Relaxed point defects in Hf4ZrN5 (I4/m)

Each is one defect in a periodic cell, named by the atoms that it adds and removes. Nearby atoms may have rearranged, and its site needn't be the most stable one. Unless it was free, the lattice is the bulk crystal's, which may come from another functional.

Ta in place of one Zr atom (Hf32N40TaZr7), relaxed in PBEsol:
80
Lattice="-7.1368 7.1368 0 7.1368 0 9.0156 14.2736 14.2736 18.0312" pbc="T T T"
Ta 0 0 0
N -3.568 3.568 0
Hf -5.002 7.861 2.246
N -1.392 4.287 2.255
Hf 1.427 2.842 4.508
N 3.568 3.568 4.508
N 0.721 4.963 4.513
N -2.174 6.415 4.513
Zr 0 7.137 4.515
Hf -2.842 8.563 4.508
N 4.293 1.393 6.763
Zr 3.568 3.568 6.763
Hf 0.724 5.002 6.77
N 2.844 5.744 6.763
N 0 7.137 6.797
Hf 2.135 7.861 6.77
Hf -0.724 9.272 6.77
N -1.392 11.424 6.761
N 6.429 2.14 9.016
Hf 5.713 4.288 9.016
Hf 2.836 5.711 9.016
N 4.961 6.405 9.016
Zr 7.137 7.137 9.016
N 2.14 7.845 9.016
Hf 4.288 8.56 9.016
Hf 1.426 9.973 9.016
N 3.568 10.705 9.016
N 0.732 12.098 9.016
N 8.53 2.844 11.268
Hf 7.865 4.994 11.271
Hf 4.994 6.409 11.271
N 7.137 7.137 11.278
N 4.287 8.529 11.27
Hf 6.409 9.279 11.271
Zr 3.568 10.705 11.268
N 5.744 11.43 11.268
N 2.85 12.882 11.27
Hf 2.143 15.002 11.271
Hf 9.979 5.71 13.523
N 9.311 7.858 13.528
N 6.415 9.311 13.528
Hf 8.563 9.979 13.523
N 10.705 10.705 13.523
Hf 5.71 11.431 13.524
N 7.858 12.1 13.519
N 4.963 13.552 13.519
Hf 4.294 15.7 13.524
Hf 12.131 6.409 15.775
N 11.424 8.529 15.776
N 8.53 9.98 15.779
Zr 10.705 10.705 15.779
Hf 7.865 12.131 15.775
N 9.986 12.882 15.776
N 7.137 14.274 15.769
Hf 9.279 15.002 15.775
Hf 6.409 16.416 15.775
N 5.744 18.567 15.779
N 13.542 9.312 18.031
Hf 12.848 11.438 18.031
Hf 9.986 12.85 18.031
N 12.134 13.566 18.031
N 9.312 15.005 18.031
Hf 11.438 15.7 18.031
Hf 8.56 17.123 18.031
N 7.845 19.271 18.031
N 14.274 14.274 20.25
N 15.665 9.986 20.286
Hf 14.997 12.139 20.277
Hf 12.139 13.55 20.277
N 11.43 15.667 20.283
Hf 13.55 16.408 20.277
Zr 10.705 17.842 20.283
N 9.98 20.017 20.283
Hf 17.116 12.847 22.539
Zr 14.274 14.274 22.532
N 16.448 14.995 22.534
N 13.552 16.448 22.534
Hf 12.847 18.568 22.539
Hf 19.276 13.55 24.801
N 15.665 17.123 24.792
